Relaxed structures from a DFT study of SiCl4 adsorbed on bare ZrN(100)

They can include metastable forms and reference structures, such as a clean host or a free molecule. Learned potentials proposed many of the starting structures, and made any amorphous part.

A slab (Cl4N52SiZr52), relaxed in vdW-DF2 with the first 52 atoms held:
109
Lattice="11.9497 0 0 0 11.9497 0 0 0 28.672" pbc="T T F"
N 0 0 5.12
Zr 2.298 0.46 5.12
N 4.596 0.92 5.12
Zr 6.894 1.379 5.12
N 9.192 1.838 5.12
Zr 11.49 2.298 5.12
N 1.838 2.758 5.12
Zr 4.137 3.217 5.12
N 6.435 3.677 5.12
Zr 8.733 4.137 5.12
N 11.03 4.596 5.12
Zr 1.379 5.056 5.12
N 3.677 5.515 5.12
Zr 5.975 5.975 5.12
N 8.273 6.435 5.12
Zr 10.571 6.894 5.12
N 0.92 7.353 5.12
Zr 3.217 7.813 5.12
N 5.515 8.273 5.12
Zr 7.813 8.733 5.12
N 10.111 9.192 5.12
Zr 0.46 9.651 5.12
N 2.758 10.111 5.12
Zr 5.056 10.571 5.12
N 7.353 11.03 5.12
Zr 9.651 11.49 5.12
Zr 0 0 7.464
N 2.298 0.46 7.464
Zr 4.596 0.92 7.464
N 6.894 1.379 7.464
Zr 9.192 1.838 7.464
N 11.49 2.298 7.464
Zr 1.838 2.758 7.464
N 4.137 3.217 7.464
Zr 6.435 3.677 7.464
N 8.733 4.137 7.464
Zr 11.03 4.596 7.464
N 1.379 5.056 7.464
Zr 3.677 5.515 7.464
N 5.975 5.975 7.464
Zr 8.273 6.435 7.464
N 10.571 6.894 7.464
Zr 0.92 7.353 7.464
N 3.217 7.813 7.464
Zr 5.515 8.273 7.464
N 7.813 8.733 7.464
Zr 10.111 9.192 7.464
N 0.46 9.651 7.464
Zr 2.758 10.111 7.464
N 5.056 10.571 7.464
Zr 7.353 11.03 7.464
N 9.651 11.49 7.464
Zr 2.266 0.469 9.817
Zr 6.896 1.379 9.812
Zr 11.508 2.292 9.829
Zr 4.119 3.213 9.808
Zr 8.754 4.139 9.81
Zr 1.364 5.033 9.812
Zr 5.978 5.975 9.812
Zr 10.575 6.88 9.812
Zr 3.217 7.81 9.814
Zr 7.811 8.734 9.815
Zr 0.455 9.678 9.805
Zr 5.05 10.571 9.812
Zr 9.678 11.501 9.805
N -0.001 0.005 9.898
N 4.584 0.92 9.867
N 9.2 1.839 9.871
N 1.836 2.756 9.879
N 6.437 3.676 9.865
N 11.034 4.586 9.88
N 3.669 5.511 9.864
N 8.277 6.433 9.859
N 0.918 7.356 9.874
N 5.514 8.273 9.853
N 10.115 9.19 9.869
N 2.752 10.118 9.868
N 7.364 11.033 9.863
N 2.297 0.456 12.133
Zr 4.606 0.919 12.071
Zr 9.187 1.838 12.077
N 11.489 2.291 12.137
N 4.153 3.22 12.132
Zr 6.434 3.676 12.068
N 8.725 4.134 12.146
N 1.383 5.068 12.127
Zr 3.679 5.519 12.073
Zr 8.274 6.434 12.072
N 10.57 6.907 12.149
Zr 0.921 7.348 12.072
Zr 5.515 8.274 12.071
Zr 10.11 9.194 12.073
N 0.461 9.644 12.12
Zr 2.76 10.108 12.075
Zr 7.345 11.03 12.068
N 9.642 11.487 12.12
N 6.894 1.379 12.186
Zr 1.846 2.762 12.179
Zr 11.027 4.602 12.186
N 5.977 5.973 12.181
N 3.215 7.812 12.184
N 7.814 8.735 12.182
N 5.052 10.571 12.187
Zr 11.946 11.945 12.317
Cl 11.832 11.8 14.822
Cl 2.192 2.984 14.881
Cl 10.924 4.709 14.894
Si 0.31 3.235 16.377
Cl 1.184 4.837 17.525

A slab (Cl4N52SiZr52), relaxed in rev-vdW-DF2 with the first 52 atoms held:
109
Lattice="11.6754 0 0 0 11.6754 0 0 0 28.014" pbc="T T F"
N 0 0 5.003
Zr 2.245 0.449 5.003
N 4.49 0.898 5.003
Zr 6.735 1.348 5.003
N 8.982 1.796 5.003
Zr 11.227 2.245 5.003
N 1.796 2.694 5.003
Zr 4.042 3.144 5.003
N 6.287 3.593 5.003
Zr 8.532 4.042 5.003
N 10.777 4.49 5.003
Zr 1.348 4.939 5.003
N 3.593 5.389 5.003
Zr 5.838 5.838 5.003
N 8.083 6.287 5.003
Zr 10.328 6.735 5.003
N 0.898 7.185 5.003
Zr 3.144 7.634 5.003
N 5.389 8.083 5.003
Zr 7.634 8.532 5.003
N 9.879 8.982 5.003
Zr 0.449 9.43 5.003
N 2.694 9.879 5.003
Zr 4.939 10.328 5.003
N 7.185 10.777 5.003
Zr 9.43 11.227 5.003
Zr 0 0 7.293
N 2.245 0.449 7.293
Zr 4.49 0.898 7.293
N 6.735 1.348 7.293
Zr 8.982 1.796 7.293
N 11.227 2.245 7.293
Zr 1.796 2.694 7.293
N 4.042 3.144 7.293
Zr 6.287 3.593 7.293
N 8.532 4.042 7.293
Zr 10.777 4.49 7.293
N 1.348 4.939 7.293
Zr 3.593 5.389 7.293
N 5.838 5.838 7.293
Zr 8.083 6.287 7.293
N 10.328 6.735 7.293
Zr 0.898 7.185 7.293
N 3.144 7.634 7.293
Zr 5.389 8.083 7.293
N 7.634 8.532 7.293
Zr 9.879 8.982 7.293
N 0.449 9.43 7.293
Zr 2.694 9.879 7.293
N 4.939 10.328 7.293
Zr 7.185 10.777 7.293
N 9.43 11.227 7.293
Zr 2.256 0.452 9.589
N 4.497 0.898 9.629
Zr 6.741 1.333 9.583
N 8.978 1.786 9.636
Zr 11.215 2.239 9.589
N 1.793 2.692 9.618
Zr 4.044 3.134 9.585
N 6.289 3.588 9.62
Zr 8.535 4.031 9.585
N 10.774 4.496 9.623
Zr 1.346 4.938 9.586
N 3.593 5.386 9.615
Zr 5.838 5.84 9.583
N 8.085 6.287 9.624
Zr 10.324 6.755 9.578
N 0.895 7.189 9.622
Zr 3.141 7.637 9.583
N 5.396 8.09 9.626
Zr 7.651 8.547 9.582
Zr 0.428 9.429 9.579
N 2.69 9.882 9.625
Zr 4.952 10.341 9.59
N 7.187 10.776 9.6
Zr 9.42 11.213 9.592
N 11.673 11.673 9.629
N 9.878 8.984 9.656
Zr 11.673 0.001 11.793
N 6.733 1.364 11.816
Zr 1.794 2.694 11.785
Zr 6.287 3.599 11.784
Zr 10.777 4.483 11.783
Zr 3.593 5.392 11.78
Zr 8.082 6.29 11.786
Zr 0.898 7.188 11.787
Zr 5.383 8.079 11.785
Zr 2.702 9.885 11.784
Zr 7.182 10.759 11.842
N 2.245 0.449 11.912
Zr 4.494 0.905 11.862
Zr 8.976 1.804 11.862
N 11.227 2.244 11.916
N 4.04 3.155 11.891
N 8.53 4.049 11.894
N 1.345 4.941 11.913
N 5.836 5.841 11.914
N 10.331 6.725 11.858
N 3.139 7.638 11.916
N 7.632 8.52 11.872
N 0.46 9.433 11.856
N 4.93 10.323 11.891
N 9.439 11.227 11.858
Zr 9.883 8.979 12.003
Si 7.014 0.018 14.498
Cl 9.984 8.935 14.472
Cl 5.026 1.11 14.584
Cl 8.443 1.758 14.597
Cl 7.103 11.062 16.484

A slab (Cl4N52SiZr52), relaxed in vdW-DF2 with the first 52 atoms held:
109
Lattice="11.9497 0 0 0 11.9497 0 0 0 28.672" pbc="T T F"
N 0 0 5.12
Zr 2.298 0.46 5.12
N 4.596 0.92 5.12
Zr 6.894 1.379 5.12
N 9.192 1.838 5.12
Zr 11.49 2.298 5.12
N 1.838 2.758 5.12
Zr 4.137 3.217 5.12
N 6.435 3.677 5.12
Zr 8.733 4.137 5.12
N 11.03 4.596 5.12
Zr 1.379 5.056 5.12
N 3.677 5.515 5.12
Zr 5.975 5.975 5.12
N 8.273 6.435 5.12
Zr 10.571 6.894 5.12
N 0.92 7.353 5.12
Zr 3.217 7.813 5.12
N 5.515 8.273 5.12
Zr 7.813 8.733 5.12
N 10.111 9.192 5.12
Zr 0.46 9.651 5.12
N 2.758 10.111 5.12
Zr 5.056 10.571 5.12
N 7.353 11.03 5.12
Zr 9.651 11.49 5.12
Zr 0 0 7.464
N 2.298 0.46 7.464
Zr 4.596 0.92 7.464
N 6.894 1.379 7.464
Zr 9.192 1.838 7.464
N 11.49 2.298 7.464
Zr 1.838 2.758 7.464
N 4.137 3.217 7.464
Zr 6.435 3.677 7.464
N 8.733 4.137 7.464
Zr 11.03 4.596 7.464
N 1.379 5.056 7.464
Zr 3.677 5.515 7.464
N 5.975 5.975 7.464
Zr 8.273 6.435 7.464
N 10.571 6.894 7.464
Zr 0.92 7.353 7.464
N 3.217 7.813 7.464
Zr 5.515 8.273 7.464
N 7.813 8.733 7.464
Zr 10.111 9.192 7.464
N 0.46 9.651 7.464
Zr 2.758 10.111 7.464
N 5.056 10.571 7.464
Zr 7.353 11.03 7.464
N 9.651 11.49 7.464
Zr 2.312 0.463 9.818
Zr 6.9 1.363 9.816
Zr 11.476 2.29 9.818
Zr 4.139 3.204 9.815
Zr 8.738 4.124 9.815
Zr 1.378 5.053 9.815
Zr 5.974 5.979 9.81
Zr 10.566 6.918 9.808
Zr 3.214 7.816 9.811
Zr 7.836 8.751 9.813
Zr 0.431 9.649 9.809
Zr 5.069 10.587 9.821
N 7.356 11.03 9.84
Zr 9.64 11.472 9.825
N 4.603 0.919 9.872
N 9.189 1.826 9.881
N 1.834 2.754 9.861
N 6.437 3.672 9.859
N 11.028 4.604 9.868
N 3.677 5.511 9.856
N 8.275 6.435 9.867
N 0.916 7.358 9.864
N 5.524 8.281 9.87
N 10.11 9.196 9.894
N 2.752 10.114 9.87
N 11.947 11.947 9.873
Zr 11.948 0.004 12.078
N 6.89 1.397 12.077
Zr 1.835 2.758 12.074
Zr 6.435 3.688 12.067
Zr 11.031 4.587 12.072
Zr 3.678 5.518 12.069
Zr 8.27 6.439 12.072
N 10.575 6.89 12.127
Zr 0.924 7.354 12.074
Zr 5.505 8.262 12.073
N 7.817 8.721 12.141
N 0.464 9.653 12.125
Zr 2.769 10.117 12.072
Zr 7.349 11.004 12.129
N 9.661 11.485 12.122
N 2.3 0.459 12.182
Zr 4.596 0.928 12.161
Zr 9.189 1.851 12.16
N 11.489 2.297 12.188
N 4.137 3.228 12.16
N 8.729 4.142 12.165
N 1.377 5.058 12.182
N 5.974 5.978 12.183
N 3.213 7.816 12.186
N 5.046 10.566 12.158
Zr 10.118 9.19 12.324
Cl 10.182 9.166 14.831
Cl 5.137 1.062 14.948
Si 7.197 11.896 14.908
Cl 8.666 1.742 14.961
Cl 7.281 11.296 16.926
